Relaxed crystal structures

TbOsPO (P4/nmm), relaxed in r2SCAN:
{"group": "P4/nmm", "origin": 2, "cell": {"a": 3.982, "c": 7.951}, "sites": [["Tb", "2c", 0.25, 0.25, 0.3655], ["Os", "2a", 0.75, 0.25, 0], ["P", "2c", 0.25, 0.25, 0.8472], ["O", "2b", 0.75, 0.25, 0.5]]}

ThTcPO (P4/nmm), relaxed in r2SCAN:
{"group": "P4/nmm", "origin": 2, "cell": {"a": 4.071, "c": 7.955}, "sites": [["Th", "2c", 0.25, 0.25, 0.338], ["Tc", "2a", 0.75, 0.25, 0], ["P", "2c", 0.25, 0.25, 0.8519], ["O", "2b", 0.75, 0.25, 0.5]]}

ThOsPO (P4/nmm), relaxed in r2SCAN:
{"group": "P4/nmm", "origin": 2, "cell": {"a": 4.045, "c": 7.975}, "sites": [["Th", "2c", 0.25, 0.25, 0.3361], ["Os", "2a", 0.75, 0.25, 0], ["P", "2c", 0.25, 0.25, 0.851], ["O", "2b", 0.75, 0.25, 0.5]]}

PaOsPO (P4/nmm), relaxed in r2SCAN:
{"group": "P4/nmm", "origin": 2, "cell": {"a": 3.965, "c": 7.68}, "sites": [["Pa", "2c", 0.25, 0.25, 0.3299], ["Os", "2a", 0.75, 0.25, 0], ["P", "2c", 0.25, 0.25, 0.8382], ["O", "2b", 0.75, 0.25, 0.5]]}

SmTcPO (P4/nmm), relaxed in r2SCAN:
{"group": "P4/nmm", "origin": 2, "cell": {"a": 3.942, "c": 8.525}, "sites": [["Sm", "2c", 0.25, 0.25, 0.3634], ["Tc", "2a", 0.75, 0.25, 0], ["P", "2c", 0.25, 0.25, 0.843], ["O", "2b", 0.75, 0.25, 0.5]]}

LaTcPO (P4/nmm), relaxed in PBEsol:
{"group": "P4/nmm", "origin": 2, "cell": {"a": 4.056, "c": 8.383}, "sites": [["La", "2c", 0.25, 0.25, 0.3567], ["Tc", "2a", 0.75, 0.25, 0], ["P", "2c", 0.25, 0.25, 0.8607], ["O", "2b", 0.75, 0.25, 0.5]]}
